Relaxed structures: P2/c InTaO4(010) on R-3 MgPdF6(01-12)

1 cell of InTaO4(010) on 1 of MgPdF6(01-12), with [100] along [2-1-10]; the film is strained by +3.3% and +0.0% in the plane and −1.3% along its normal. The learned potential PET-MAD placed the film on the substrate, for up to three pairs of terminations. DFT then relaxed up to 6 Å on each side of the interface, with the rest of the substrate held and the rest of the film rigid, and the same atoms of each slab alone.

The interface (36 F, 8 In, 6 Mg, 32 O, 6 Pd and 8 Ta atoms), relaxed in r2SCAN+rVV10:
96
Lattice="4.859 0 0 0 5.3086 0 0 0 57.6" pbc="T T F"
F 4.172 2.333 6.656
F 0.878 0.51 7.839
F 1.552 3.158 7.842
Pd 0.008 2.142 8.372
Mg 2.35 4.762 8.59
F 3.323 1.123 8.881
F 4.024 3.791 8.889
F 0.721 1.931 10.191
F 1.63 4.591 10.359
F 3.959 0.047 11.495
F 3.241 2.742 11.518
Mg 0.004 1.725 12.036
Pd 2.421 4.377 12.09
F 1.609 0.714 12.615
F 0.874 3.404 12.629
F 3.165 4.155 13.835
F 4.123 1.514 13.899
F 1.556 2.265 15.105
F 0.82 4.954 15.12
Pd 0 1.292 15.653
Mg 2.429 3.946 15.653
F 3.303 0.319 16.201
F 4.039 2.938 16.187
F 0.736 1.07 17.407
F 1.694 3.737 17.471
F 3.25 1.869 18.692
F 3.986 4.488 18.678
Mg 0 0.861 19.226
Pd 2.429 3.515 19.226
F 0.874 2.543 19.774
F 1.609 5.162 19.759
F 4.123 0.653 21.044
F 3.165 3.293 20.98
F 1.556 1.403 22.25
F 0.82 4.093 22.264
Pd 0.004 0.43 22.796
Mg 2.425 3.083 22.826
F 4.044 2.069 23.346
F 3.314 4.767 23.362
F 0.755 0.209 24.546
F 1.681 2.852 24.662
F 3.285 0.986 25.916
F 3.981 3.644 25.881
Pd 2.438 2.637 26.426
Mg 0.038 5.299 26.357
F 1.593 4.285 26.947
F 0.937 1.581 27.072
F 3.258 2.429 28.125
O 3.511 5.254 29.441
O 0.957 3.318 29.55
In 2.253 1.637 29.936
Ta 4.647 4.3 30.603
O 0.85 0.63 31.06
O 3.584 2.681 31.109
O 3.612 0.006 32.243
O 0.825 3.308 32.276
Ta 4.658 1.654 32.664
In 2.234 4.301 33.502
O 1.06 0.846 33.82
O 3.402 2.444 33.836
O 1.06 3.502 35.2
O 3.398 5.095 35.199
In 2.229 1.644 35.502
Ta 4.658 4.298 36.372
O 0.832 0.656 36.76
O 3.626 2.63 36.761
O 0.832 3.31 37.957
O 3.623 5.287 37.955
Ta 4.657 1.643 38.345
In 2.228 4.298 39.216
O 1.06 0.847 39.519
O 3.398 2.442 39.519
O 1.06 3.502 40.906
O 3.398 5.095 40.904
In 2.229 1.644 41.208
Ta 4.658 4.298 42.078
O 0.832 0.656 42.465
O 3.626 2.63 42.467
O 0.832 3.31 43.662
O 3.623 5.287 43.661
Ta 4.657 1.643 44.05
In 2.228 4.298 44.921
O 1.06 0.847 45.225
O 3.398 2.442 45.224
O 1.062 3.498 46.592
O 3.398 5.098 46.589
In 2.23 1.643 46.924
Ta 4.659 4.299 47.74
O 0.834 0.634 48.158
O 3.626 2.648 48.162
O 3.604 0.029 49.331
O 0.848 3.259 49.335
Ta 4.651 1.646 49.827
In 2.224 4.303 50.411
O 0.968 0.642 50.905
O 3.478 2.653 50.905

The strained slab of P2/c InTaO4(010) alone (8 In, 32 O and 8 Ta atoms), relaxed in r2SCAN+rVV10:
48
Lattice="4.859 0 0 0 5.3086 0 0 0 34.56" pbc="T T F"
O 0.963 3.292 6.578
O 3.48 5.295 6.578
In 2.222 1.639 7.061
Ta 4.651 4.293 7.66
O 0.85 0.598 8.16
O 3.594 2.679 8.16
O 0.828 3.287 9.323
O 3.616 5.299 9.323
Ta 4.652 1.638 9.743
In 2.222 4.292 10.569
O 1.053 0.839 10.897
O 3.392 2.438 10.897
O 1.054 3.495 12.269
O 3.391 5.089 12.267
In 2.223 1.638 12.571
Ta 4.651 4.292 13.441
O 0.825 0.65 13.828
O 3.619 2.623 13.83
O 0.825 3.303 15.025
O 3.617 5.28 15.024
Ta 4.651 1.636 15.413
In 2.221 4.292 16.284
O 1.054 0.84 16.588
O 3.392 2.435 16.587
O 1.054 3.495 17.974
O 3.391 5.089 17.972
In 2.223 1.638 18.276
Ta 4.651 4.292 19.146
O 0.825 0.65 19.534
O 3.619 2.623 19.535
O 0.825 3.303 20.731
O 3.617 5.28 20.729
Ta 4.651 1.636 21.119
In 2.221 4.292 21.99
O 1.054 0.84 22.293
O 3.392 2.435 22.293
O 1.056 3.492 23.661
O 3.391 5.092 23.657
In 2.223 1.637 23.993
Ta 4.652 4.293 24.808
O 0.827 0.628 25.227
O 3.62 2.642 25.23
O 3.598 0.023 26.4
O 0.842 3.253 26.403
Ta 4.645 1.64 26.895
In 2.218 4.297 27.479
O 0.962 0.636 27.973
O 3.471 2.647 27.973
